Relaxed structures from a DFT study of an adlayer of iPr-amd on Co/Si-terminated CoSi2(110)

They can include metastable forms and reference structures, such as a clean host or a free molecule. Learned potentials proposed many of the starting structures, and made any amorphous part.

A slab (C16Co40H34N4Si80), relaxed in rev-vdW-DF2 with the first 72 atoms held:
174
Lattice="13.1029 0 0 -4.3676 12.3535 0 0 0 25" pbc="T T F"
Co 0 0 6
Co 6.551 0 6
Si 2.184 0.772 6
Si 8.735 0.772 6
Si 0 2.316 6
Si 6.551 2.316 6
Co 2.184 3.088 6
Co 8.735 3.088 6
Si 4.368 3.861 6
Si 10.919 3.861 6
Si 2.184 5.405 6
Si 8.735 5.405 6
Co -2.184 6.177 6
Co 4.368 6.177 6
Si 0 6.949 6
Si 6.551 6.949 6
Si -2.184 8.493 6
Si 4.368 8.493 6
Co 0 9.265 6
Co 6.552 9.265 6
Si 2.184 10.037 6
Si 8.735 10.037 6
Si 0 11.581 6
Si 6.551 11.581 6
Co 3.276 0 7.891
Co 9.827 0 7.891
Si 5.46 0.772 7.891
Si 12.011 0.772 7.891
Si 3.276 2.316 7.891
Si 9.827 2.316 7.891
Co -1.092 3.088 7.891
Co 5.459 3.088 7.891
Si 1.092 3.861 7.891
Si 7.643 3.861 7.891
Si -1.092 5.405 7.891
Si 5.46 5.405 7.891
Co 1.092 6.177 7.891
Co 7.643 6.177 7.891
Si 3.276 6.949 7.891
Si 9.827 6.949 7.891
Si 1.092 8.493 7.891
Si 7.643 8.493 7.891
Co -3.276 9.265 7.891
Co 3.276 9.265 7.891
Si -1.092 10.037 7.891
Si 5.46 10.037 7.891
Si -3.276 11.581 7.891
Si 3.276 11.581 7.891
Co 0 0 9.783
Co 6.551 0 9.783
Si 2.184 0.772 9.783
Si 8.735 0.772 9.783
Si 0 2.316 9.783
Si 6.551 2.316 9.783
Co 2.184 3.088 9.783
Co 8.735 3.088 9.783
Si 4.368 3.861 9.783
Si 10.919 3.861 9.783
Si 2.184 5.405 9.783
Si 8.735 5.405 9.783
Co -2.184 6.177 9.783
Co 4.368 6.177 9.783
Si 0 6.949 9.783
Si 6.551 6.949 9.783
Si -2.184 8.493 9.783
Si 4.368 8.493 9.783
Co 0 9.265 9.783
Co 6.552 9.265 9.783
Si 2.184 10.037 9.783
Si 8.735 10.037 9.783
Si 0 11.581 9.783
Si 6.551 11.581 9.783
Co 9.835 0.024 11.607
Co 12.018 3.042 11.614
Co 5.491 3.098 11.618
Co 7.652 6.201 11.608
Co 9.835 9.218 11.614
Co 3.307 9.275 11.618
Si 5.469 0.788 11.684
Si 3.306 2.332 11.662
Si 9.812 2.33 11.69
Si 1.065 3.843 11.664
Si 7.671 3.874 11.694
Si 5.476 5.422 11.679
Si 3.286 6.965 11.684
Si 1.122 8.508 11.662
Si 7.629 8.507 11.69
Si -1.119 10.02 11.664
Si 5.488 10.051 11.694
Si 3.292 11.599 11.679
Co 3.223 0.02 11.794
Si 12.06 0.714 11.771
Si -1.148 5.367 11.755
Co 1.04 6.196 11.792
Si 9.877 6.891 11.772
Si -3.332 11.543 11.755
Si 2.328 5.303 13.398
Si 0.144 11.48 13.399
Co 6.599 0.025 13.536
Si 6.586 2.349 13.529
Co 2.177 3.061 13.475
Si 4.401 3.856 13.525
Si 8.582 5.466 13.542
Co 4.415 6.201 13.535
Si 4.403 8.525 13.529
Co -0.007 9.239 13.475
Si 2.217 10.034 13.525
Si 6.396 11.643 13.542
Si 8.785 0.811 13.568
Si -0.023 2.295 13.591
Co 8.775 3.152 13.577
Si 11.015 3.676 13.567
Si 6.602 6.988 13.568
Si -2.206 8.471 13.591
Co 6.592 9.33 13.578
Si 8.833 9.853 13.568
Si 2.043 0.744 13.684
Si -0.138 6.921 13.682
Co 10.865 6.008 13.763
Co 8.679 12.183 13.763
H 4.216 1.349 15.091
H 2.029 7.548 15.087
N 2.393 0.524 15.477
N 0.222 6.686 15.471
N -1.91 5.814 15.701
H 7.252 10.942 15.749
N -4.104 11.998 15.702
H 9.422 4.8 15.753
C 3.648 1.124 16.012
C 1.468 7.304 16.008
H 2.71 3.081 16.127
H 0.509 9.249 16.115
C 1.393 0.04 16.265
C -0.773 6.193 16.261
H 2.388 5.359 16.37
H 0.165 11.518 16.38
H 11.066 0.831 16.458
C 10.095 5.215 16.515
H 8.932 7.039 16.506
C 7.904 11.389 16.513
C 3.44 2.481 16.695
H 4.393 3.035 16.695
H 3.416 6.754 16.741
C 1.229 8.652 16.698
H 2.175 9.216 16.73
C 4.541 0.173 16.817
H 5.579 0.541 16.767
H 11.223 3.381 16.849
C 2.385 6.369 16.805
H 9.072 9.588 16.896
C 11.407 0.093 17.2
C 9.267 6.283 17.232
C 10.47 3.993 17.369
C 8.297 10.192 17.394
H 9.57 3.37 17.487
H 7.41 9.551 17.514
H 6.149 11.966 17.635
H 3.096 2.408 17.737
H 8.372 5.817 17.674
C -0.528 6.072 17.743
H 0.856 8.565 17.729
C -2.751 12.314 17.754
H 4.262 0.101 17.877
H 2.121 6.295 17.868
H 11.928 0.633 18.006
H -0.031 5.115 17.965
H 9.813 6.799 18.036
H -2.259 11.364 18.014
H 2.254 0.773 18.102
H 0.116 6.873 18.107
H 0.674 0.017 18.3
H -1.461 6.11 18.305
H 10.841 4.23 18.374
H 8.649 10.457 18.4

A slab (C16Co40H34N4Si80), relaxed in rev-vdW-DF2 with the first 72 atoms held:
174
Lattice="13.1029 0 0 -4.3676 12.3535 0 0 0 25" pbc="T T F"
Co 0 0 6
Co 6.551 0 6
Si 2.184 0.772 6
Si 8.735 0.772 6
Si 0 2.316 6
Si 6.551 2.316 6
Co 2.184 3.088 6
Co 8.735 3.088 6
Si 4.368 3.861 6
Si 10.919 3.861 6
Si 2.184 5.405 6
Si 8.735 5.405 6
Co -2.184 6.177 6
Co 4.368 6.177 6
Si 0 6.949 6
Si 6.551 6.949 6
Si -2.184 8.493 6
Si 4.368 8.493 6
Co 0 9.265 6
Co 6.552 9.265 6
Si 2.184 10.037 6
Si 8.735 10.037 6
Si 0 11.581 6
Si 6.551 11.581 6
Co 3.276 0 7.891
Co 9.827 0 7.891
Si 5.46 0.772 7.891
Si 12.011 0.772 7.891
Si 3.276 2.316 7.891
Si 9.827 2.316 7.891
Co -1.092 3.088 7.891
Co 5.459 3.088 7.891
Si 1.092 3.861 7.891
Si 7.643 3.861 7.891
Si -1.092 5.405 7.891
Si 5.46 5.405 7.891
Co 1.092 6.177 7.891
Co 7.643 6.177 7.891
Si 3.276 6.949 7.891
Si 9.827 6.949 7.891
Si 1.092 8.493 7.891
Si 7.643 8.493 7.891
Co -3.276 9.265 7.891
Co 3.276 9.265 7.891
Si -1.092 10.037 7.891
Si 5.46 10.037 7.891
Si -3.276 11.581 7.891
Si 3.276 11.581 7.891
Co 0 0 9.783
Co 6.551 0 9.783
Si 2.184 0.772 9.783
Si 8.735 0.772 9.783
Si 0 2.316 9.783
Si 6.551 2.316 9.783
Co 2.184 3.088 9.783
Co 8.735 3.088 9.783
Si 4.368 3.861 9.783
Si 10.919 3.861 9.783
Si 2.184 5.405 9.783
Si 8.735 5.405 9.783
Co -2.184 6.177 9.783
Co 4.368 6.177 9.783
Si 0 6.949 9.783
Si 6.551 6.949 9.783
Si -2.184 8.493 9.783
Si 4.368 8.493 9.783
Co 0 9.265 9.783
Co 6.552 9.265 9.783
Si 2.184 10.037 9.783
Si 8.735 10.037 9.783
Si 0 11.581 9.783
Si 6.551 11.581 9.783
Co -1.086 3.075 11.609
Co 5.458 3.092 11.615
Co 7.653 6.187 11.598
Co 3.279 9.263 11.641
Co 9.824 9.259 11.63
Co -1.106 12.348 11.601
Si 5.451 0.779 11.668
Si 3.278 2.321 11.678
Si 9.836 2.342 11.67
Si 1.084 3.834 11.683
Si 7.641 3.868 11.674
Si 5.468 5.41 11.68
Si 3.275 6.945 11.687
Si 1.084 8.505 11.691
Si 7.653 8.486 11.664
Si -1.112 10.042 11.658
Si 5.471 10.024 11.696
Si 3.283 11.584 11.678
Si 12.083 0.756 11.791
Si -1.15 5.397 11.758
Co 1.044 6.19 11.791
Si 9.868 6.922 11.755
Si -3.316 11.59 11.761
Co 5.513 12.34 11.786
Si 8.624 0.92 13.388
Si 2.296 5.279 13.414
Co 6.535 0.052 13.527
Si 2.273 0.732 13.491
Co 8.732 3.164 13.543
Si 10.961 3.738 13.55
Si 8.607 5.469 13.525
Co 4.391 6.14 13.544
Si 4.427 8.448 13.476
Co 6.606 9.225 13.506
Co -0.057 9.314 13.492
Si 2.125 10.095 13.458
Si -0.008 11.619 13.533
Si -0.042 2.388 13.57
Si 6.516 2.391 13.577
Co 2.187 3.029 13.552
Si 4.408 3.8 13.576
Si 6.59 6.914 13.574
Si -2.236 8.516 13.586
Si 8.789 9.978 13.594
Co 10.874 6.087 13.749
Si -0.124 6.994 13.653
Si 6.664 11.552 13.656
Co 0.083 0.029 13.807
H 4.482 10.915 15.026
H 2.032 7.648 15.065
N 0.248 6.734 15.44
N 6.238 11.877 15.421
H 9.41 4.915 15.743
N -1.882 5.858 15.679
H -1.895 11.607 15.718
N 12.844 0.065 15.769
H 1.988 1.9 15.948
C 4.983 11.257 15.948
C 1.474 7.385 15.982
H 0.473 9.318 16.07
C -0.735 6.221 16.231
H 5.981 9.342 16.231
C 7.251 12.254 16.25
H 8.488 0.892 16.345
H 2.956 11.915 16.338
H 2.417 5.452 16.388
C 10.121 5.274 16.5
H 9.049 7.149 16.588
C -2.472 11.511 16.647
C 3.977 12.197 16.643
H 11.132 3.358 16.694
H 3.447 6.862 16.679
C 1.177 8.721 16.674
H -2.924 10.507 16.655
C 0.822 0.236 16.785
C 1.391 1.654 16.84
C 2.419 6.479 16.785
H 2.107 9.303 16.763
C 5.269 9.994 16.764
H 0.587 2.402 16.922
H 4.336 9.425 16.899
C 10.466 4.002 17.291
C 9.352 6.345 17.277
H 9.532 3.442 17.459
H -1.771 11.59 17.494
C 11.298 0.176 17.704
H 2.051 1.748 17.718
H 8.44 5.902 17.705
C -0.46 6.049 17.704
H 0.755 8.611 17.684
H 4.018 12.128 17.742
H 0.375 0.051 17.769
H 10.226 0.298 17.849
H 5.671 10.219 17.762
H 0.075 5.101 17.873
H 2.185 6.442 17.857
H 11.781 1.108 18.025
H 9.928 6.797 18.099
H 0.164 6.855 18.09
H 10.927 4.176 18.273
H -1.381 6.032 18.285
H 7.274 11.723 18.369

A slab (C24Co40H51N6Si80), relaxed in rev-vdW-DF2 with the first 72 atoms held:
201
Lattice="13.1029 0 0 -4.3676 12.3535 0 0 0 25" pbc="T T F"
Co 0 0 6
Co 6.551 0 6
Si 2.184 0.772 6
Si 8.735 0.772 6
Si 0 2.316 6
Si 6.551 2.316 6
Co 2.184 3.088 6
Co 8.735 3.088 6
Si 4.368 3.861 6
Si 10.919 3.861 6
Si 2.184 5.405 6
Si 8.735 5.405 6
Co -2.184 6.177 6
Co 4.368 6.177 6
Si 0 6.949 6
Si 6.551 6.949 6
Si -2.184 8.493 6
Si 4.368 8.493 6
Co 0 9.265 6
Co 6.552 9.265 6
Si 2.184 10.037 6
Si 8.735 10.037 6
Si 0 11.581 6
Si 6.551 11.581 6
Co 3.276 0 7.891
Co 9.827 0 7.891
Si 5.46 0.772 7.891
Si 12.011 0.772 7.891
Si 3.276 2.316 7.891
Si 9.827 2.316 7.891
Co -1.092 3.088 7.891
Co 5.459 3.088 7.891
Si 1.092 3.861 7.891
Si 7.643 3.861 7.891
Si -1.092 5.405 7.891
Si 5.46 5.405 7.891
Co 1.092 6.177 7.891
Co 7.643 6.177 7.891
Si 3.276 6.949 7.891
Si 9.827 6.949 7.891
Si 1.092 8.493 7.891
Si 7.643 8.493 7.891
Co -3.276 9.265 7.891
Co 3.276 9.265 7.891
Si -1.092 10.037 7.891
Si 5.46 10.037 7.891
Si -3.276 11.581 7.891
Si 3.276 11.581 7.891
Co 0 0 9.783
Co 6.551 0 9.783
Si 2.184 0.772 9.783
Si 8.735 0.772 9.783
Si 0 2.316 9.783
Si 6.551 2.316 9.783
Co 2.184 3.088 9.783
Co 8.735 3.088 9.783
Si 4.368 3.861 9.783
Si 10.919 3.861 9.783
Si 2.184 5.405 9.783
Si 8.735 5.405 9.783
Co -2.184 6.177 9.783
Co 4.368 6.177 9.783
Si 0 6.949 9.783
Si 6.551 6.949 9.783
Si -2.184 8.493 9.783
Si 4.368 8.493 9.783
Co 0 9.265 9.783
Co 6.552 9.265 9.783
Si 2.184 10.037 9.783
Si 8.735 10.037 9.783
Si 0 11.581 9.783
Si 6.551 11.581 9.783
Si 11.961 0.767 11.614
Si 9.845 2.306 11.64
Co 5.446 3.057 11.599
Co 1.028 6.188 11.605
Co 9.827 9.241 11.599
Si -1.091 10.065 11.636
Si -3.262 11.546 11.639
Co 5.443 12.323 11.582
Si 7.611 3.81 11.659
Si 1.123 3.886 11.705
Si 5.436 5.371 11.672
Co 7.631 6.152 11.689
Si 3.243 6.934 11.654
Si 9.818 6.94 11.722
Si 1.062 8.488 11.683
Si 7.649 8.479 11.686
Si 5.469 10.027 11.687
Si 3.258 11.599 11.745
Co 3.312 0.045 11.757
Si 5.547 0.753 11.756
Si 3.25 2.39 11.765
Co -1.058 3.124 11.801
Si -1.173 5.467 11.801
Co 3.248 9.276 11.771
Co 13.053 0.001 13.413
Si 4.468 8.387 13.438
Si 8.9 0.733 13.484
Si 2.117 0.797 13.485
Si 6.478 2.358 13.549
Co 8.717 2.99 13.487
Si 4.479 3.81 13.547
Si 10.791 3.901 13.535
Si 8.688 5.285 13.477
Si 2.102 5.582 13.504
Co 4.327 6.13 13.528
Si 6.527 6.913 13.548
Si -2.184 8.598 13.463
Co 6.552 9.226 13.539
Co -0.031 9.292 13.5
Si 8.728 10.04 13.519
Si 0.156 11.546 13.476
Si 0.103 2.247 13.571
Si -0.028 6.955 13.564
Si 6.538 11.547 13.553
Co 2.253 3.299 13.727
Si 2.174 10.066 13.674
Co 6.692 0.018 13.778
Co 10.742 6.261 13.779
N 7.763 6.065 14.98
N 0.908 2.925 15.139
N 2.432 0.972 15.212
H 6.8 4.25 15.213
H 2.076 7.873 15.21
H -0.539 4.388 15.284
C 2.197 2.352 15.479
N 9.88 6.886 15.547
N 2.627 9.824 15.453
H -2.1 11.336 15.593
C 8.589 6.965 15.721
N 2.874 12.118 15.686
H 7.675 1.761 15.784
C 7.14 5.03 15.916
C 0.086 3.829 16.006
H 5.193 5.97 16.03
H -1.315 7.365 16.099
C 2.283 8.522 16.079
H 0.191 8.999 16.141
H 9.078 4.091 16.238
H 1.538 5.434 16.244
H -2.725 9.544 16.157
C 2.939 10.908 16.215
C -2.063 12.249 16.216
H 0.135 0.044 16.347
H 11.772 2.192 16.259
H 9.757 0.278 16.386
H 6.786 7.89 16.398
C 7.671 0.932 16.508
H 4.381 8.069 16.463
H 8.199 8.938 16.471
H 0.08 12.067 16.514
H 3.998 2.506 16.554
C 2.986 2.92 16.635
H 3.067 4.008 16.588
C -2.297 7.446 16.582
C 7.855 7.911 16.636
C 5.915 5.476 16.697
H 3.263 6.723 16.736
C 8.204 4.428 16.819
C 0.792 4.89 16.839
C 0.965 8.634 16.838
C -0.841 2.968 16.864
C 3.392 7.808 16.863
C 9.115 0.879 17.047
C -2.478 8.901 17.011
C -3.36 12.33 17.017
H 5.74 1.743 17.062
H 9.523 1.9 17.051
H 5.428 4.571 17.094
H 0.028 5.616 17.145
C -0.836 12.122 17.12
H 0.661 7.649 17.22
H 7.776 3.563 17.335
H 11.477 3.594 17.314
H -1.527 9.246 17.434
H 6.144 6.132 17.548
C 6.613 1.299 17.559
H 2.571 2.632 17.619
H 8.536 5.138 17.589
H 10.927 5.491 17.553
H 4.451 10.287 17.601
C 3.415 10.66 17.628
H 1.008 0.852 17.683
H -0.291 2.481 17.683
H 7.986 7.661 17.702
H 1.012 9.332 17.687
H -0.909 11.207 17.727
H -3.476 11.437 17.651
H 3.62 0.614 17.817
H 1.257 4.493 17.751
C -2.294 6.547 17.82
H 9.861 9.023 17.79
H 3.38 8.014 17.942
H 6.255 0.437 18.136
H 9.203 0.49 18.071
H 2.805 9.908 18.13
H 3.394 11.558 18.238
H 7.013 2.032 18.276
H 9.882 6.659 18.403
H -1.459 6.84 18.477

A slab (C24Co40H51N6Si80), relaxed in rev-vdW-DF2 with the first 72 atoms held:
201
Lattice="13.1029 0 0 -4.3676 12.3535 0 0 0 25" pbc="T T F"
Co 0 0 6
Co 6.551 0 6
Si 2.184 0.772 6
Si 8.735 0.772 6
Si 0 2.316 6
Si 6.551 2.316 6
Co 2.184 3.088 6
Co 8.735 3.088 6
Si 4.368 3.861 6
Si 10.919 3.861 6
Si 2.184 5.405 6
Si 8.735 5.405 6
Co -2.184 6.177 6
Co 4.368 6.177 6
Si 0 6.949 6
Si 6.551 6.949 6
Si -2.184 8.493 6
Si 4.368 8.493 6
Co 0 9.265 6
Co 6.552 9.265 6
Si 2.184 10.037 6
Si 8.735 10.037 6
Si 0 11.581 6
Si 6.551 11.581 6
Co 3.276 0 7.891
Co 9.827 0 7.891
Si 5.46 0.772 7.891
Si 12.011 0.772 7.891
Si 3.276 2.316 7.891
Si 9.827 2.316 7.891
Co -1.092 3.088 7.891
Co 5.459 3.088 7.891
Si 1.092 3.861 7.891
Si 7.643 3.861 7.891
Si -1.092 5.405 7.891
Si 5.46 5.405 7.891
Co 1.092 6.177 7.891
Co 7.643 6.177 7.891
Si 3.276 6.949 7.891
Si 9.827 6.949 7.891
Si 1.092 8.493 7.891
Si 7.643 8.493 7.891
Co -3.276 9.265 7.891
Co 3.276 9.265 7.891
Si -1.092 10.037 7.891
Si 5.46 10.037 7.891
Si -3.276 11.581 7.891
Si 3.276 11.581 7.891
Co 0 0 9.783
Co 6.551 0 9.783
Si 2.184 0.772 9.783
Si 8.735 0.772 9.783
Si 0 2.316 9.783
Si 6.551 2.316 9.783
Co 2.184 3.088 9.783
Co 8.735 3.088 9.783
Si 4.368 3.861 9.783
Si 10.919 3.861 9.783
Si 2.184 5.405 9.783
Si 8.735 5.405 9.783
Co -2.184 6.177 9.783
Co 4.368 6.177 9.783
Si 0 6.949 9.783
Si 6.551 6.949 9.783
Si -2.184 8.493 9.783
Si 4.368 8.493 9.783
Co 0 9.265 9.783
Co 6.552 9.265 9.783
Si 2.184 10.037 9.783
Si 8.735 10.037 9.783
Si 0 11.581 9.783
Si 6.551 11.581 9.783
Co 3.292 0.031 11.582
Si 11.998 0.808 11.64
Si 9.826 2.29 11.636
Co -1.092 3.113 11.599
Co 7.707 6.165 11.605
Co 3.289 9.297 11.599
Si -1.11 10.048 11.641
Si -3.226 11.587 11.614
Si 5.477 0.753 11.746
Si 3.266 2.326 11.687
Si 1.086 3.874 11.686
Si 7.672 3.866 11.683
Si -1.084 5.414 11.722
Si 5.492 5.419 11.654
Co 1.104 6.201 11.689
Si 3.298 6.982 11.672
Si 1.125 8.543 11.659
Si 7.612 8.468 11.706
Co 5.487 3.077 11.771
Si 9.907 6.887 11.802
Co 9.794 9.23 11.801
Si 5.486 9.964 11.764
Si 3.189 11.6 11.756
Co 5.423 12.309 11.756
Co 0.051 0 13.413
Si 4.266 3.965 13.437
Si 8.579 0.807 13.475
Si 0.005 2.316 13.521
Co 2.182 3.127 13.539
Co 8.766 3.061 13.5
Si 10.918 3.756 13.465
Si 2.207 5.439 13.548
Co 4.407 6.222 13.528
Si 6.631 6.774 13.503
Si 0.046 7.07 13.478
Si -2.056 8.456 13.538
Si 4.258 8.542 13.546
Co 0.02 9.364 13.487
Si -0.167 11.622 13.484
Si 6.62 11.558 13.482
Si 2.198 0.807 13.553
Si 8.763 5.398 13.564
Si 2.259 9.994 13.55
Si 8.635 10.107 13.574
Si 6.56 2.286 13.673
Co 6.483 9.057 13.727
Co -2.008 6.095 13.778
Co 2.043 12.333 13.778
N 0.97 6.289 14.98
N 7.824 9.432 15.143
H 6.66 4.478 15.21
H 1.937 8.102 15.211
N 6.304 11.389 15.208
H 9.28 7.98 15.303
N 6.102 2.528 15.45
N -1.149 5.473 15.546
C 6.536 10.009 15.478
H 10.828 1.027 15.583
N 5.858 0.234 15.686
C 0.142 5.392 15.722
H 1.073 10.589 15.788
C 1.598 7.322 15.915
H 3.544 6.381 16.021
C 8.639 8.531 16.017
H 8.538 3.344 16.149
C 6.448 3.83 16.078
H 10.043 5.001 16.099
C 10.791 0.115 16.209
C 5.785 1.445 16.212
H 11.435 2.818 16.177
H 7.187 6.923 16.229
H -0.338 8.262 16.246
H -3.063 10.178 16.297
H 8.593 12.327 16.35
H 1.941 4.459 16.397
H -1.022 12.089 16.386
H 8.645 0.285 16.499
H 0.523 3.419 16.477
H 4.35 4.291 16.455
H 4.731 9.861 16.549
C 1.063 11.421 16.509
C 0.873 4.445 16.638
C 11.025 4.923 16.585
H 5.659 8.357 16.588
C 5.742 9.445 16.633
H 5.473 5.631 16.733
C 2.824 6.874 16.692
C 7.763 3.712 16.841
C 7.928 7.462 16.835
C 0.539 7.927 16.823
C 5.339 4.547 16.859
C 9.546 9.397 16.893
C 12.085 0.043 17.016
C 11.201 3.472 17.026
H -0.802 10.448 17.008
C -0.388 11.466 17.035
C 9.561 0.242 17.109
H 8.689 6.734 17.142
H 3.313 7.777 17.089
H 2.993 10.626 17.09
H 8.068 4.695 17.226
H 0.971 8.793 17.334
H -2.775 8.776 17.355
H 10.252 3.138 17.462
H 2.597 6.215 17.542
H -2.191 6.887 17.536
H 12.196 0.939 17.645
C 5.293 1.696 17.618
H 4.264 2.087 17.576
H 0.212 7.22 17.596
H 6.154 9.733 17.618
C 2.112 11.067 17.573
H 9.625 1.164 17.705
H 7.707 3.014 17.69
H 0.746 4.7 17.704
H 7.455 7.851 17.746
H 8.978 9.877 17.703
H 7.716 11.525 17.687
H -1.132 3.352 17.8
C 11.023 5.833 17.814
H 5.109 11.757 17.813
H 5.347 4.34 17.938
H 5.908 2.437 18.131
H -0.482 11.828 18.068
H 2.457 11.936 18.148
H 5.289 0.797 18.226
H 1.708 10.337 18.29
H -1.154 5.722 18.398
H 10.187 5.551 18.472

A slab (C24Co40H51N6Si80), relaxed in rev-vdW-DF2 with the first 72 atoms held:
201
Lattice="13.1029 0 0 -4.3676 12.3535 0 0 0 25" pbc="T T F"
Co 0 0 6
Co 6.551 0 6
Si 2.184 0.772 6
Si 8.735 0.772 6
Si 0 2.316 6
Si 6.551 2.316 6
Co 2.184 3.088 6
Co 8.735 3.088 6
Si 4.368 3.861 6
Si 10.919 3.861 6
Si 2.184 5.405 6
Si 8.735 5.405 6
Co -2.184 6.177 6
Co 4.368 6.177 6
Si 0 6.949 6
Si 6.551 6.949 6
Si -2.184 8.493 6
Si 4.368 8.493 6
Co 0 9.265 6
Co 6.552 9.265 6
Si 2.184 10.037 6
Si 8.735 10.037 6
Si 0 11.581 6
Si 6.551 11.581 6
Co 3.276 0 7.891
Co 9.827 0 7.891
Si 5.46 0.772 7.891
Si 12.011 0.772 7.891
Si 3.276 2.316 7.891
Si 9.827 2.316 7.891
Co -1.092 3.088 7.891
Co 5.459 3.088 7.891
Si 1.092 3.861 7.891
Si 7.643 3.861 7.891
Si -1.092 5.405 7.891
Si 5.46 5.405 7.891
Co 1.092 6.177 7.891
Co 7.643 6.177 7.891
Si 3.276 6.949 7.891
Si 9.827 6.949 7.891
Si 1.092 8.493 7.891
Si 7.643 8.493 7.891
Co -3.276 9.265 7.891
Co 3.276 9.265 7.891
Si -1.092 10.037 7.891
Si 5.46 10.037 7.891
Si -3.276 11.581 7.891
Si 3.276 11.581 7.891
Co 0 0 9.783
Co 6.551 0 9.783
Si 2.184 0.772 9.783
Si 8.735 0.772 9.783
Si 0 2.316 9.783
Si 6.551 2.316 9.783
Co 2.184 3.088 9.783
Co 8.735 3.088 9.783
Si 4.368 3.861 9.783
Si 10.919 3.861 9.783
Si 2.184 5.405 9.783
Si 8.735 5.405 9.783
Co -2.184 6.177 9.783
Co 4.368 6.177 9.783
Si 0 6.949 9.783
Si 6.551 6.949 9.783
Si -2.184 8.493 9.783
Si 4.368 8.493 9.783
Co 0 9.265 9.783
Co 6.552 9.265 9.783
Si 2.184 10.037 9.783
Si 8.735 10.037 9.783
Si 0 11.581 9.783
Si 6.551 11.581 9.783
Si 5.426 0.79 11.643
Si 9.85 2.343 11.642
Co -1.07 3.059 11.605
Co 7.647 6.178 11.576
Si 7.652 8.508 11.633
Co 3.275 9.238 11.63
Co 9.828 9.231 11.622
Si -1.127 10.042 11.642
Co -1.125 12.347 11.614
Si 3.251 2.305 11.673
Co 5.43 3.126 11.734
Si 1.075 3.861 11.668
Si 7.641 3.891 11.655
Si -1.126 5.387 11.747
Si 5.442 5.437 11.724
Si 1.083 8.51 11.687
Si 5.453 10.023 11.675
Si 3.286 11.566 11.654
Si 12.089 0.735 11.801
Co 1.083 6.199 11.811
Si 3.325 6.928 11.77
Si 9.866 6.889 11.764
Si -3.324 11.562 11.767
Co 5.517 12.339 11.768
Si 8.651 0.929 13.346
Si 6.629 6.992 13.408
Co 6.546 0.061 13.486
Si 2.197 0.769 13.492
Si 6.626 2.342 13.482
Co 2.121 3.061 13.498
Co 8.757 3.187 13.512
Si 10.991 3.711 13.514
Si 2.297 5.329 13.517
Si 4.367 8.552 13.542
Co -0.081 9.315 13.468
Co 6.564 9.26 13.495
Si 2.132 10.1 13.458
Si 0.016 11.623 13.495
Si -0.06 2.314 13.618
Si 4.295 3.858 13.601
Si 8.586 5.484 13.565
Si -0.146 6.993 13.623
Si -2.257 8.467 13.582
Si 8.761 9.915 13.557
Si 6.577 11.582 13.694
Co 10.874 6.024 13.77
Co 4.487 6.187 13.761
Co -4.326 12.258 13.82
H 1.802 8.057 15.105
H 4.215 11.504 15.121
N 5.025 3.539 15.271
N 0.287 6.715 15.393
H 3.611 2.066 15.486
H -1.83 11.35 15.494
N 6.195 11.837 15.5
N 5.329 5.829 15.596
N -1.789 5.733 15.704
H 7.18 8.365 15.755
N 8.492 11.989 15.802
C 5.633 4.598 15.931
H -0.165 9.315 15.883
H 5.781 1.002 16.049
H 8.621 1.405 16.03
H 9.369 5.19 15.987
C 1.26 7.673 15.988
C 4.822 11.655 16.033
H 10.505 3.069 16.132
C 4.306 2.577 16.179
C -0.604 6.053 16.187
H 7.858 6.808 16.188
H 4.997 7.737 16.167
H -2.722 9.971 16.161
H 1.748 1.443 16.284
C 7.275 11.891 16.32
C -2.364 10.988 16.383
H 7.278 3.414 16.537
H 2.792 6.213 16.473
C 5.674 6.954 16.533
C 7.099 7.541 16.485
C 10.273 5.179 16.617
C 0.534 8.866 16.611
H 5.315 9.608 16.558
H 3.585 10.003 16.643
C 8.608 0.542 16.713
H 2.721 3.976 16.663
C 5.149 1.477 16.814
C -3.51 11.896 16.794
C 2.35 7.125 16.896
H 3.139 7.887 16.933
H 1.256 9.648 16.9
C 4.597 10.38 16.858
H 7.563 0.332 16.976
C 10.435 3.708 17.026
C 6.673 4.231 16.957
H 4.473 0.701 17.208
C 1.328 0.939 17.165
C 3.468 3.363 17.192
H 7.332 5.074 17.17
H -1.644 10.931 17.217
H 9.909 7.16 17.435
H 0.5 1.564 17.536
H 0.84 5.15 17.466
H 7.367 7.941 17.477
H -0.046 8.58 17.504
H 9.134 0.833 17.633
H 5.779 1.826 17.643
H 9.541 3.401 17.591
C -0.129 5.655 17.564
H 11.313 3.497 17.652
H -3.904 11.424 17.703
H 4.09 4.027 17.807
C 9.978 6.122 17.794
C 7.068 11.796 17.82
H 2.098 0.873 17.948
H 2.944 2.688 17.876
H 6.24 3.882 17.907
H 2.033 6.943 17.931
H 4.671 10.532 17.945
C 5.291 6.678 17.999
H -0.814 4.97 18.054
H 4.363 6.103 18.09
H 6.033 11.967 18.098
H 9.011 5.854 18.248
H 0.006 6.526 18.22
H 7.346 10.796 18.191
H 12.045 0.185 18.349
H 5.134 7.649 18.495
H 10.727 6.084 18.594
H 6.082 6.159 18.555
